Relaxed structures from a DFT study of the aqueous cleavage of the Y-O bond of YF2(H2O)-OY(OH)2(H2O) (a cluster model of Y2O3) by HF2⁻; 3 further explicit waters

They can include metastable forms and fragments. Learned potentials proposed many of the starting structures.

The reactants' complex (4 F, 13 H, 8 O and 2 Y atoms, charge -1, singlet), relaxed in B3LYP-D4 in a continuum of water:
27
pbc="F F F"
O -0.661 -0.649 2.454
Y -1.291 0.029 0.435
O -2.956 1.305 0.936
O -1.477 0.369 -1.95
O 0.327 1.632 0.434
Y 2.43 1.072 0.876
O 1.499 0.588 2.982
F 3.93 2.422 1.446
F 2.838 -1.018 0.747
F -3.042 -1.56 -2.563
F 0.98 -0.183 -2.676
O 0.45 -1.466 -0.463
O -2.707 -1.825 -0.117
O 2.688 1.208 -1.468
H 0.619 0.049 2.834
H -3.665 1.752 0.46
H -0.579 0.216 -2.348
H -2.077 -0.353 -2.31
H 2.036 0.078 3.607
H -0.574 -1.588 2.669
H 0.14 2.456 -0.036
H 1.296 -1.488 0.036
H 0.699 -1.086 -1.35
H -2.914 -1.787 -1.124
H -3.562 -1.852 0.338
H 2.015 0.657 -2.001
H 3.56 1.022 -1.846

The products' complex (4 F, 13 H, 8 O and 2 Y atoms, charge -1, singlet), relaxed in B3LYP-D4 in a continuum of water:
27
pbc="F F F"
O -1.326 -2.379 0.984
Y -0.465 -1.545 -1.102
O 0.792 -3.28 -1.395
O 0.577 -0.015 -2.566
O 1.289 -0.757 0.378
Y 1.199 2.883 0.26
O -1.402 -0.066 2.381
F 0.859 4.946 0.632
F 1.826 2.022 -1.634
F 3.253 3.019 0.887
F -0.853 2.684 -0.52
O -1.795 0.302 -0.316
O -2.009 -2.107 -2.504
O 0.738 1.357 1.846
H -0.827 -3.104 1.391
H 1.593 -3.537 -0.921
H 0.099 0.267 -3.36
H 1.064 0.791 -2.22
H -1.884 0.242 3.162
H -0.585 0.519 2.276
H 2.164 -0.607 -0.009
H -1.446 1.227 -0.466
H -1.891 0.242 0.661
H 1.112 0.036 0.978
H -2.05 -2.87 -3.095
H 1.325 1.381 2.616
H -1.358 -1.65 1.655

An intermediate (4 F, 13 H, 8 O and 2 Y atoms, charge -1, singlet), relaxed in B3LYP-D4 in a continuum of water:
27
pbc="F F F"
O 2.97 0.149 -1.681
Y 1.488 0.12 -0.163
O 1.434 -2.008 0.453
O 0.118 0.704 1.758
O -0.425 -0.166 -1.308
Y -2.272 -1.223 -0.427
O -0.787 -3.084 -0.223
F -2.755 -1.982 -2.379
F -1.705 -1.129 1.7
F -4.3 -1.611 0.169
F -1.207 2.7 0.654
O 1.063 2.5 -0.49
O 3.189 0.771 1.449
O -2.914 1.085 -0.332
H 3.681 0.357 -2.295
H 2.202 -2.594 0.409
H -0.412 1.499 1.488
H -0.563 -0.02 1.837
H -0.65 -3.584 -1.041
H 0.142 -2.718 0.046
H -0.635 0.564 -1.907
H 0.147 2.697 -0.123
H 1.062 2.802 -1.411
H 4.109 0.508 1.288
H 3.037 0.63 2.397
H -3.767 1.286 0.08
H -2.251 1.747 0.052

An intermediate (4 F, 13 H, 8 O and 2 Y atoms, charge -1, singlet), relaxed in B3LYP-D4 in a continuum of water:
27
pbc="F F F"
O -0.045 1.72 -1.087
Y 1.009 0.791 0.637
O 2.581 2.218 0.951
O -0.798 1.73 1.931
O -0.24 -1.1 0.712
Y -1.155 -2.191 -1.12
O -2.564 1.5 -0.083
F -1.864 -3.15 -2.921
F -1.594 -3.911 0.08
F -2.985 -1.065 -0.697
F 0.97 -2.621 -1.567
O 2.347 -0.672 -0.654
O 1.743 -0.096 2.792
O -0.725 -0.28 -2.581
H 0.231 2.533 -1.53
H 3.393 2.497 1.387
H -1.603 1.634 1.349
H -1.008 1.282 2.765
H -1.718 1.665 -0.577
H -2.77 0.553 -0.28
H -0.839 -1.125 1.472
H 1.857 -1.455 -1.054
H 2.93 -0.321 -1.343
H 1.193 -0.735 3.272
H 2.126 0.485 3.468
H -0.427 0.545 -2.066
H -0.048 -0.432 -3.256

An intermediate (4 F, 13 H, 8 O and 2 Y atoms, charge -1, singlet), relaxed in B3LYP-D4 in a continuum of water:
27
pbc="F F F"
O -0.398 2.565 -0.665
Y -1.213 0.334 -1.217
O -1.808 0.422 -3.292
O -3.223 0.619 -0.452
O -0.564 0.332 1.25
Y 1.914 0.113 1.676
O -1.13 -2.186 1.853
F 4.014 -0.119 1.828
F 1.313 -1.605 2.862
F 1.643 1.562 3.209
F 1.991 1.644 0.069
O -0.725 -1.809 -0.786
O 1.096 0.508 -2.185
O 1.777 -1.553 -0.079
H 0.513 2.414 -0.305
H -2.713 0.508 -3.62
H 2.263 -1.314 -0.883
H -3.445 0.561 0.487
H -0.965 -0.507 1.619
H -0.225 -2.182 2.243
H -0.965 1.073 1.732
H -0.871 -2.489 -1.459
H -0.994 -2.24 0.868
H 1.628 0.923 -1.464
H 1.155 1.118 -2.936
H 0.823 -1.715 -0.389
H -0.889 3.022 0.035
